Relaxed structures: Pnma NdRhO3(100) on Fd-3m Si(110)

1 cell of NdRhO3(100) on 2 of Si(110), with [001] along [001]; the film is strained by +1.7% and −1.1% in the plane and −0.8% along its normal. The learned potential PET-MAD placed the film on the substrate, for up to three pairs of terminations. DFT then relaxed up to 6 Å on each side of the interface, with the rest of the substrate held and the rest of the film rigid, and the same atoms of each slab alone.

The interface (4 H, 16 Nd, 48 O, 16 Rh and 48 Si atoms), relaxed in r2SCAN+rVV10:
132
Lattice="0 5.431 0 -7.6806 0 0 0 0 60.48" pbc="T T F"
H -7.673 2.223 7.122
H -3.832 2.223 7.122
H -5.749 4.58 7.122
H -1.909 4.58 7.122
Si -5.753 0.02 8.337
Si -1.913 0.02 8.337
Si -7.672 1.355 8.338
Si -3.832 1.355 8.338
Si -7.675 2.723 10.238
Si -3.835 2.723 10.238
Si -5.754 4.077 10.236
Si -1.914 4.077 10.236
Si -5.758 0.004 12.152
Si -1.918 0.004 12.152
Si -7.677 1.359 12.15
Si -3.836 1.359 12.15
Si -3.84 2.716 14.065
Si 0 2.716 14.065
Si -5.76 4.073 14.065
Si -1.92 4.073 14.065
Si -5.76 0 15.985
Si -1.92 0 15.985
Si -3.84 1.358 15.985
Si 0 1.358 15.985
Si -3.84 2.716 17.905
Si 0 2.716 17.905
Si -5.76 4.073 17.905
Si -1.92 4.073 17.905
Si -5.76 0 19.825
Si -1.92 0 19.825
Si -3.84 1.358 19.825
Si 0 1.358 19.825
Si -3.84 2.716 21.745
Si 0 2.716 21.745
Si -5.76 4.073 21.745
Si -1.92 4.073 21.745
Si -5.76 0 23.666
Si -1.92 0 23.666
Si -3.84 1.358 23.666
Si 0 1.358 23.666
Si -7.673 2.739 25.563
Si -3.837 2.699 25.588
Si -5.738 4.067 25.599
Si -1.933 4.078 25.609
Si -7.641 1.3 27.395
Si -1.92 0.037 27.525
Si -3.856 1.405 27.542
Si -5.72 5.4 27.554
Si -7.635 2.591 29.302
Si -1.825 4.062 29.403
Si -3.807 2.825 29.471
Si -5.912 4.157 29.559
O -7.574 1.669 30.692
O -3.539 1.765 30.733
O -1.561 4.631 30.964
Rh -7.19 5.142 31.424
Rh -3.573 5.169 31.535
O -5.408 0.168 32.142
Nd -5.491 2.423 32.169
Nd -1.671 2.449 32.349
O -7.209 3.721 32.948
O -3.788 3.7 33.011
O -0.046 1.115 33.637
O -3.184 1.125 33.707
Nd -5.426 5.269 34.437
O -1.605 3.357 34.605
O -5.447 2.148 34.804
Rh -7.407 2.735 34.822
Rh -3.481 2.753 34.849
Nd -1.599 0.169 35.217
O -6.97 4.44 35.98
O -3.909 4.471 35.995
O -0.023 1.733 36.573
O -3.143 1.777 36.584
Nd -5.442 2.895 37.309
O -1.601 4.935 37.516
Rh -7.348 0.07 37.714
Rh -3.509 0.068 37.713
O -5.413 0.634 37.918
Nd -1.581 2.672 38.118
O -3.871 3.785 38.842
O -6.988 3.837 38.863
O -3.152 1.119 39.457
O -0.033 1.075 39.475
Nd -5.418 5.386 40.199
O -1.574 3.347 40.401
Rh -7.348 2.783 40.602
Rh -3.507 2.78 40.603
O -5.441 2.217 40.806
Nd -1.597 0.175 41.007
O -3.867 4.446 41.748
O -6.986 4.498 41.733
O -0.023 1.733 42.35
O -3.143 1.777 42.362
Nd -5.442 2.895 43.086
O -1.601 4.935 43.293
Rh -7.348 0.07 43.492
Rh -3.509 0.068 43.491
O -5.413 0.634 43.696
Nd -1.581 2.672 43.895
O -6.988 3.837 44.641
O -3.871 3.785 44.619
O -3.152 1.119 45.235
O -0.033 1.075 45.253
Nd -5.418 5.386 45.977
O -1.574 3.347 46.178
Rh -7.348 2.783 46.38
Rh -3.507 2.78 46.381
O -5.441 2.217 46.583
Nd -1.597 0.175 46.784
O -3.867 4.446 47.525
O -6.986 4.498 47.511
O -0.023 1.733 48.128
O -3.143 1.777 48.139
Nd -5.423 2.859 48.887
O -1.578 4.941 49.118
Rh -7.333 0.073 49.34
Rh -3.504 0.077 49.341
O -5.418 0.625 49.636
Nd -1.577 2.636 49.723
O -7.022 3.786 50.375
O -3.822 3.791 50.373
O -3.144 1.118 51.093
O -0.015 1.118 51.093
Nd -5.421 0.012 52.026
O -1.582 3.32 52.065
Rh -7.253 2.938 52.181
Rh -3.586 2.935 52.18
O -5.42 2.389 52.502
Nd -1.581 0.101 52.676
O -7.2 4.567 53.274
O -3.643 4.564 53.274

The strained slab of Pnma NdRhO3(100) alone (16 Nd, 48 O and 16 Rh atoms), relaxed in r2SCAN+rVV10:
80
Lattice="0 5.431 0 -7.6806 0 0 0 0 35.84" pbc="T T F"
O -7.506 1.958 6.812
O -3.349 1.959 6.812
Nd -5.428 2.919 7.372
O -1.588 5.111 7.554
Rh -7.421 0.294 7.853
Rh -3.434 0.296 7.856
O -5.428 0.8 8.084
Nd -1.587 2.823 8.061
O -6.944 3.876 8.953
O -3.914 3.879 8.952
O -3.17 1.067 9.662
O -0.009 1.064 9.656
Nd -5.43 5.366 10.291
O -1.585 3.386 10.393
Rh -7.34 2.789 10.66
Rh -3.512 2.797 10.664
O -5.425 2.197 10.914
Nd -1.589 0.159 11.14
O -6.97 4.454 11.853
O -3.892 4.462 11.854
O -0.02 1.74 12.448
O -3.14 1.784 12.459
Nd -5.439 2.902 13.183
O -1.598 4.942 13.391
Rh -7.345 0.076 13.589
Rh -3.506 0.075 13.588
O -5.41 0.641 13.793
Nd -1.578 2.679 13.992
O -6.985 3.844 14.738
O -3.868 3.792 14.717
O -3.149 1.126 15.332
O -0.03 1.082 15.35
Nd -5.415 5.393 16.074
O -1.571 3.354 16.276
Rh -7.345 2.79 16.477
Rh -3.504 2.787 16.478
O -5.438 2.224 16.681
Nd -1.594 0.182 16.881
O -6.983 4.505 17.608
O -3.864 4.453 17.623
O -0.02 1.74 18.225
O -3.14 1.784 18.236
Nd -5.439 2.902 18.961
O -1.598 4.942 19.168
Rh -7.345 0.076 19.366
Rh -3.506 0.075 19.365
O -5.41 0.641 19.571
Nd -1.578 2.679 19.77
O -6.985 3.844 20.515
O -3.868 3.792 20.494
O -3.149 1.126 21.11
O -0.03 1.082 21.127
Nd -5.415 5.393 21.852
O -1.571 3.354 22.053
Rh -7.345 2.79 22.255
Rh -3.504 2.787 22.256
O -5.438 2.224 22.458
Nd -1.594 0.182 22.659
O -6.983 4.505 23.386
O -3.864 4.453 23.4
O -0.02 1.74 24.003
O -3.14 1.784 24.014
Nd -5.42 2.866 24.762
O -1.575 4.949 24.993
Rh -7.33 0.08 25.215
Rh -3.501 0.084 25.216
O -5.415 0.632 25.511
Nd -1.575 2.643 25.598
O -7.019 3.793 26.25
O -3.819 3.798 26.248
O -3.141 1.125 26.967
O -0.012 1.125 26.968
Nd -5.418 0.019 27.901
O -1.579 3.328 27.939
Rh -7.251 2.945 28.055
Rh -3.583 2.942 28.054
O -5.417 2.396 28.377
Nd -1.578 0.108 28.551
O -7.197 4.574 29.148
O -3.64 4.572 29.149

The interface (4 H, 16 Nd, 48 O, 16 Rh and 48 Si atoms), relaxed in r2SCAN+rVV10:
132
Lattice="0 5.431 0 -7.6806 0 0 0 0 60.48" pbc="T T F"
H -7.673 2.223 7.084
H -3.832 2.223 7.084
H -5.749 4.58 7.083
H -1.909 4.58 7.083
Si -5.753 0.02 8.299
Si -1.913 0.02 8.299
Si -7.672 1.355 8.3
Si -3.832 1.355 8.3
Si -7.675 2.723 10.2
Si -3.835 2.723 10.2
Si -5.754 4.077 10.198
Si -1.914 4.077 10.198
Si -5.758 0.004 12.113
Si -1.918 0.004 12.113
Si -7.677 1.359 12.112
Si -3.836 1.359 12.112
Si -3.84 2.716 14.027
Si 0 2.716 14.027
Si -5.76 4.073 14.027
Si -1.92 4.073 14.027
Si -5.76 0 15.947
Si -1.92 0 15.947
Si -3.84 1.358 15.947
Si 0 1.358 15.947
Si -3.84 2.716 17.867
Si 0 2.716 17.867
Si -5.76 4.073 17.867
Si -1.92 4.073 17.867
Si -5.76 0 19.787
Si -1.92 0 19.787
Si -3.84 1.358 19.787
Si 0 1.358 19.787
Si -3.84 2.716 21.707
Si 0 2.716 21.707
Si -5.76 4.073 21.707
Si -1.92 4.073 21.707
Si -5.76 0 23.627
Si -1.92 0 23.627
Si -3.84 1.358 23.627
Si 0 1.358 23.627
Si -0.008 2.751 25.498
Si -1.94 4.072 25.529
Si -3.841 2.702 25.586
Si -5.753 4.08 25.585
Si -0.052 1.359 27.353
Si -5.782 0.078 27.479
Si -3.835 1.335 27.528
Si -1.923 5.386 27.463
Si -7.518 2.753 29.189
Si -3.907 2.767 29.4
Si -1.913 3.929 29.35
Si -5.741 4.191 29.413
O -6.843 1.788 30.385
O -2.175 4.886 30.718
O -4.048 2.329 31.063
Rh -2.106 3.003 31.736
Rh -5.992 3.13 31.698
Nd -0.206 0.366 31.906
O -0.199 3.556 32.226
Nd -3.912 0.235 32.344
O -1.828 1.428 33.045
O -6.223 1.461 33.084
O -5.447 4.221 33.489
O -2.454 4.274 33.737
Nd -0.201 3.035 34.467
O -4.008 1.072 34.575
Rh -5.893 0.438 34.799
Rh -2.12 0.459 34.871
O -0.162 5.286 34.95
Nd -4.011 3.312 35.235
O -6.302 2.122 35.959
O -1.708 2.173 36.001
O -2.436 4.839 36.584
O -5.556 4.883 36.595
Nd -0.174 0.57 37.32
O -4.014 2.61 37.527
Rh -5.922 3.174 37.724
Rh -2.081 3.175 37.725
O -0.146 3.74 37.93
Nd -3.994 0.347 38.129
O -6.285 1.46 38.853
O -1.721 1.512 38.874
O -5.565 4.225 39.469
O -2.446 4.181 39.486
Nd -0.15 3.06 40.211
O -3.987 1.022 40.412
Rh -5.921 0.455 40.614
Rh -2.081 0.458 40.614
O -0.174 5.323 40.817
Nd -4.01 3.281 41.018
O -1.719 2.173 41.745
O -6.28 2.121 41.759
O -2.436 4.839 42.362
O -5.556 4.883 42.373
Nd -0.174 0.57 43.097
O -4.014 2.61 43.305
Rh -5.922 3.174 43.502
Rh -2.081 3.175 43.503
O -0.146 3.74 43.707
Nd -3.994 0.347 43.907
O -6.285 1.46 44.631
O -1.721 1.512 44.652
O -5.565 4.225 45.246
O -2.446 4.181 45.264
Nd -0.15 3.06 45.988
O -3.987 1.022 46.19
Rh -5.921 0.455 46.392
Rh -2.081 0.458 46.391
O -0.174 5.323 46.595
Nd -4.01 3.281 46.795
O -6.28 2.121 47.537
O -1.719 2.173 47.522
O -2.436 4.839 48.139
O -5.556 4.883 48.151
Nd -0.135 0.574 48.936
O -4.007 2.627 49.115
Rh -5.949 3.178 49.308
Rh -2.062 3.19 49.355
Nd -3.962 0.371 49.687
O -0.156 3.758 49.684
O -1.792 1.456 50.398
O -6.391 1.595 50.591
O -5.329 4.223 50.868
O -2.39 4.184 51.142
Rh -6.101 0.112 52.11
Nd -0.198 3.054 52.111
Rh -2.095 0.568 52.186
O -4.13 0.808 52.157
O -0.244 0.187 52.604
Nd -4.018 3.121 52.613
O -1.972 2.195 53.313
O -6.041 3.941 53.348

The strained slab of Pnma NdRhO3(100) alone (16 Nd, 48 O and 16 Rh atoms), relaxed in r2SCAN+rVV10:
80
Lattice="0 5.431 0 -7.6806 0 0 0 0 35.84" pbc="T T F"
O -5.856 1.198 6.761
O -2.248 4.973 6.773
O -3.95 2.89 7.397
Nd -0.186 0.421 7.532
Rh -5.759 2.859 7.937
Rh -2.127 3.326 7.866
Nd -4.008 0.395 7.974
O -0.069 3.634 8.01
O -1.778 1.504 8.912
O -6.568 1.58 9.201
O -5.418 4.345 9.424
O -2.391 4.154 9.649
O -4.02 1.103 10.335
Nd -0.246 3.103 10.361
Rh -5.91 0.488 10.698
Rh -2.118 0.479 10.656
O -0.169 5.333 10.912
Nd -4.064 3.319 11.1
O -1.754 2.126 11.852
O -6.331 2.166 11.852
O -2.459 4.849 12.447
O -5.58 4.893 12.458
Nd -0.198 0.58 13.183
O -4.037 2.62 13.39
Rh -5.946 3.184 13.587
Rh -2.105 3.185 13.588
O -0.169 3.75 13.792
Nd -4.017 0.357 13.992
O -6.308 1.47 14.716
O -1.744 1.522 14.737
O -5.588 4.235 15.331
O -2.47 4.191 15.349
Nd -0.174 3.07 16.073
O -4.011 1.032 16.275
Rh -5.944 0.465 16.477
Rh -2.104 0.468 16.476
O -0.197 5.333 16.68
Nd -4.034 3.291 16.881
O -6.304 2.131 17.622
O -1.742 2.183 17.607
O -2.459 4.849 18.224
O -5.58 4.893 18.236
Nd -0.198 0.58 18.96
O -4.037 2.62 19.168
Rh -5.946 3.184 19.365
Rh -2.105 3.185 19.366
O -0.169 3.75 19.57
Nd -4.017 0.357 19.769
O -6.308 1.47 20.493
O -1.744 1.522 20.515
O -5.588 4.235 21.109
O -2.47 4.191 21.127
Nd -0.174 3.07 21.851
O -4.011 1.032 22.052
Rh -5.944 0.465 22.255
Rh -2.104 0.468 22.254
O -0.197 5.333 22.457
Nd -4.034 3.291 22.658
O -6.304 2.131 23.399
O -1.742 2.183 23.385
O -2.459 4.849 24.002
O -5.58 4.893 24.013
Nd -0.158 0.584 24.799
O -4.03 2.638 24.978
Rh -5.972 3.188 25.171
Rh -2.085 3.2 25.218
O -0.179 3.768 25.546
Nd -3.985 0.381 25.55
O -1.816 1.467 26.261
O -6.414 1.605 26.454
O -5.352 4.233 26.73
O -2.414 4.194 27.005
Rh -6.125 0.123 27.973
Rh -2.118 0.578 28.048
O -4.153 0.818 28.019
Nd -0.221 3.064 27.974
O -0.267 0.197 28.467
Nd -4.041 3.131 28.476
O -1.996 2.205 29.176
O -6.064 3.951 29.21
